Relaxed structures: In0.25Ga0.75As0.75Sb0.25/In0.125Al0.625Ga0.25As0.4375Sb0.5625 on InP(001)

Each layer is strained to the substrate's lattice, and an alloy is one quasirandom cell.

A superlattice of the two layers (Al15As26Ga26In7Sb22), relaxed in r2SCAN:
96
Lattice="8.3226 0 0 0 8.3226 0 0 0 35.8048" pbc="T T T"
Ga 4.224 0.061 0.648
Ga 4.103 4.106 0.718
Ga 0.042 4.183 0.804
Ga 8.228 8.294 0.819
As 6.202 4.154 2.072
As 2.105 4.173 2.202
Sb 2.14 8.296 2.206
As 6.155 8.322 2.165
Ga 6.146 2.122 3.491
Ga 6.127 6.189 3.52
Ga 2.176 2.171 3.622
Ga 2.194 6.137 3.689
Sb 8.283 2.055 4.994
As 4.2 2.202 5
As 4.21 6.097 5.088
Sb 8.273 6.282 5.06
In 4.243 0.024 6.469
Ga 8.205 0.046 6.619
Ga 4.2 4.104 6.582
In 0.002 4.13 6.769
Sb 2.011 0.076 8.106
As 6.285 0.099 8.116
As 2.231 4.061 8.129
As 6.117 4.062 8.124
Ga 6.229 2.099 9.577
In 6.233 6.229 9.573
Ga 2.107 2.154 9.675
In 2.099 6.149 9.696
As 4.206 2.089 11.019
As 8.288 2.133 11.016
As 4.212 6.224 11.194
As 8.281 6.195 11.197
Ga 4.249 0.035 12.404
Ga 8.226 0.042 12.417
Ga 4.209 4.118 12.479
Ga 8.283 4.119 12.546
As 2.124 4.128 13.833
Sb 2.097 0.027 13.853
As 6.213 0.02 13.869
As 6.206 4.132 13.939
Ga 6.147 2.055 15.303
Ga 2.179 2.183 15.322
Ga 2.167 6.134 15.253
Ga 6.161 6.258 15.27
As 4.137 6.247 16.724
Sb 0.01 2.087 16.77
As 4.155 2.075 16.782
Sb 0.029 6.227 16.758
Al 4.152 4.178 18.107
Al 4.063 8.305 18.161
Al 0.151 0.003 18.335
Al 8.319 4.151 18.347
Sb 6.231 8.261 19.681
As 2.144 0.015 19.759
Sb 2.144 4.14 19.837
Sb 6.165 4.218 19.786
Ga 2.091 6.367 21.245
Ga 2.158 1.948 21.332
Al 6.267 6.275 21.365
In 6.157 2.04 21.461
Sb 4.136 6.376 22.839
As 4.022 1.923 22.92
Sb 0.061 6.289 22.933
Sb 0.123 2.05 23.006
In 4.059 4.085 24.351
Al 4.124 0.072 24.501
Ga 0.148 4.183 24.513
Al 0.015 8.318 24.634
As 2.123 0.009 25.945
As 6.179 0.02 25.92
As 2.069 4.167 26.025
Sb 6.292 4.161 25.993
Ga 2.14 2.065 27.349
Al 2.173 6.273 27.325
Al 6.136 1.955 27.442
Al 6.128 6.385 27.433
As 4.1 6.296 28.843
Sb 0.027 2.014 28.884
As 4.105 2.045 28.85
Sb 0.043 6.32 28.875
Al 4.11 4.175 30.154
Al 4.031 0.004 30.306
Al 0.036 4.161 30.359
Al 0.166 0.013 30.559
Sb 6.177 4.212 31.758
Sb 6.192 8.284 31.83
Sb 2.135 4.143 31.921
As 2.171 0.032 31.97
Al 6.231 6.216 33.406
Ga 2.108 6.333 33.389
Ga 2.189 2.004 33.498
In 6.128 2.118 33.535
Sb 4.162 6.232 34.977
Sb 0.009 6.252 34.982
Sb 0.085 2.066 35.083
As 4.062 2.093 35.094
